Relaxed structures: Cmcm SrSn(111) on Fm-3m NaF(100)

2 cells of SrSn(111) on 8 of NaF(100), with [1-10] along [011]; the film is strained by +1.2% and −3.8% in the plane and +0.8% along its normal. The learned potential PET-MAD placed the film on the substrate, for up to three pairs of terminations. DFT then relaxed up to 6 Å on each side of the interface, with the rest of the substrate held and the rest of the film rigid, and the same atoms of each slab alone.

The interface (64 F, 64 Na, 16 Sn and 16 Sr atoms), relaxed in r2SCAN+rVV10:
160
Lattice="-6.4288 0 0 -3.2144 -12.8575 0 0 0 43.2" pbc="T T F"
Na -8.035 -11.253 6.75
Na -4.821 -11.253 6.75
F -6.427 -9.645 6.713
F -3.212 -9.645 6.713
Na -8.035 -8.039 6.75
Na -4.821 -8.039 6.75
F -6.427 -6.431 6.713
F -3.212 -6.431 6.713
Na -4.821 -4.824 6.75
Na -1.607 -4.824 6.75
F -6.427 -3.216 6.713
F -3.212 -3.216 6.713
Na -4.821 -1.61 6.75
Na -1.607 -1.61 6.75
F -6.427 -0.002 6.713
F -3.212 -0.002 6.713
Na -9.637 -12.855 9.024
Na -6.423 -12.855 9.024
F -8.028 -11.247 9.03
F -4.814 -11.247 9.03
Na -6.423 -9.64 9.024
Na -3.209 -9.64 9.024
F -8.028 -8.032 9.03
F -4.814 -8.032 9.03
Na -6.423 -6.426 9.024
Na -3.209 -6.426 9.024
F -4.814 -4.818 9.03
F -1.6 -4.818 9.03
Na -6.423 -3.212 9.024
Na -3.209 -3.212 9.024
F -4.814 -1.603 9.03
F -1.6 -1.603 9.03
Na -8.036 -11.25 11.318
Na -4.822 -11.25 11.318
F -6.429 -9.643 11.318
F -3.214 -9.643 11.318
Na -8.036 -8.036 11.318
Na -4.822 -8.036 11.318
F -6.429 -6.429 11.318
F -3.214 -6.429 11.318
Na -4.822 -4.822 11.318
Na -1.607 -4.822 11.318
F -6.429 -3.214 11.318
F -3.214 -3.214 11.318
Na -4.822 -1.607 11.318
Na -1.607 -1.607 11.318
F -3.214 0 11.318
F 0 0 11.318
F -8.036 -11.25 13.591
F -4.822 -11.25 13.591
Na -6.429 -9.643 13.591
Na -3.214 -9.643 13.591
F -8.036 -8.036 13.591
F -4.822 -8.036 13.591
Na -6.429 -6.429 13.591
Na -3.214 -6.429 13.591
F -4.822 -4.822 13.591
F -1.607 -4.822 13.591
Na -6.429 -3.214 13.591
Na -3.214 -3.214 13.591
F -4.822 -1.607 13.591
F -1.607 -1.607 13.591
Na -3.214 0 13.591
Na 0 0 13.591
Na -8.036 -11.25 15.864
Na -4.822 -11.25 15.864
F -6.429 -9.643 15.864
F -3.214 -9.643 15.864
Na -8.036 -8.036 15.864
Na -4.822 -8.036 15.864
F -6.429 -6.429 15.864
F -3.214 -6.429 15.864
Na -4.822 -4.822 15.864
Na -1.607 -4.822 15.864
F -6.429 -3.214 15.864
F -3.214 -3.214 15.864
Na -4.822 -1.607 15.864
Na -1.607 -1.607 15.864
F -3.214 0 15.864
F 0 0 15.864
F -4.829 -11.258 18.131
Na -6.437 -9.639 18.145
F -8.036 -8.033 18.144
F -4.825 -8.04 18.141
Na -3.219 -6.437 18.142
F -4.82 -4.816 18.149
F -1.613 -4.818 18.147
F -8.033 -11.256 18.17
Na -3.211 -9.644 18.155
Na -6.429 -6.43 18.155
Na -6.432 -3.206 18.157
Na -3.217 -3.201 18.163
F -4.825 -1.608 18.16
F -1.61 -1.603 18.173
Na -6.426 -0.004 18.154
Na -3.223 -0.012 18.17
Na -4.849 -11.258 20.363
F -6.424 -9.617 20.433
F -3.229 -9.63 20.442
Na -8.035 -8.035 20.443
Na -4.831 -8.04 20.421
F -3.238 -6.469 20.425
Na -4.808 -4.829 20.419
Na -1.631 -4.834 20.4
F -6.424 -0.019 20.446
Na -8.016 -11.244 20.483
F -6.414 -6.443 20.46
F -6.43 -3.193 20.451
F -3.228 -3.159 20.487
Na -4.836 -1.599 20.476
Na -1.609 -1.599 20.507
F -3.234 -0.048 20.524
F -4.844 -11.204 22.491
F -4.763 -4.846 22.606
F -1.683 -4.814 22.567
Na -3.264 -12.714 22.69
F -8.043 -8.07 22.676
Na -6.438 -3.403 22.708
F -8.042 -11.251 22.755
Na -6.444 -9.69 22.788
Na -3.219 -9.681 22.759
Na -6.496 -6.375 22.84
Na -3.173 -6.417 22.765
Na -3.227 -3.212 22.82
Na -6.397 -12.79 23.08
F -1.482 -1.639 23.076
F -5.035 -1.617 23.207
F -4.811 -8.025 23.288
Sr -6.563 -1.605 25.403
Sr -4.934 -8.014 25.744
Sn -4.82 -11.381 25.817
Sn -6.436 -4.945 25.888
Sr -8.045 -10.588 26.608
Sr -3.245 -4.13 26.706
Sn -8.134 -7.121 26.78
Sn -3.289 -0.699 26.773
Sn -1.696 -1.829 28.942
Sn -6.549 -8.253 28.964
Sr -5.046 -11.285 29.181
Sr -6.645 -4.86 29.214
Sr -4.948 -0.848 29.835
Sr -3.347 -7.275 29.87
Sn -8.302 -10.31 30.098
Sn -3.47 -3.864 30.117
Sn -6.672 -11.412 32.246
Sn -1.85 -4.984 32.246
Sr -6.772 -8.023 32.439
Sr -1.95 -1.594 32.439
Sr -3.492 -10.458 33.154
Sr -5.099 -4.029 33.154
Sn -3.58 -7.058 33.365
Sn -5.187 -0.629 33.365
Sn -8.432 -8.159 35.575
Sn -3.611 -1.73 35.575
Sr -6.889 -11.148 35.729
Sr -2.067 -4.719 35.729
Sr -5.177 -7.241 36.44
Sr -0.356 -0.812 36.44
Sn -3.704 -10.29 36.557
Sn -5.311 -3.862 36.557

The strained slab of Cmcm SrSn(111) alone (16 Sn and 16 Sr atoms), relaxed in r2SCAN+rVV10:
32
Lattice="-6.4288 0 0 -3.2144 -12.8575 0 0 0 24" pbc="T T F"
Sn -4.88 -11.439 6.621
Sn -6.487 -5.011 6.621
Sr -5.002 -8.067 6.682
Sr -6.609 -1.639 6.682
Sr -8.103 -10.599 7.424
Sr -3.281 -4.17 7.424
Sn -8.183 -7.15 7.633
Sn -3.362 -0.721 7.633
Sn -6.591 -8.278 9.806
Sn -1.769 -1.849 9.806
Sr -5.086 -11.307 10.006
Sr -6.693 -4.878 10.006
Sr -3.386 -7.303 10.712
Sr -4.993 -0.874 10.712
Sn -8.341 -10.336 10.934
Sn -3.519 -3.908 10.934
Sn -6.71 -11.438 13.078
Sn -1.888 -5.009 13.078
Sr -6.81 -8.049 13.272
Sr -1.988 -1.62 13.272
Sr -3.53 -10.484 13.986
Sr -5.137 -4.055 13.986
Sn -3.618 -7.083 14.197
Sn -5.225 -0.654 14.197
Sn -8.47 -8.184 16.408
Sn -3.649 -1.756 16.408
Sr -6.927 -11.174 16.562
Sr -2.105 -4.745 16.562
Sr -5.215 -7.267 17.272
Sr -0.394 -0.838 17.272
Sn -3.742 -10.316 17.39
Sn -5.349 -3.887 17.39
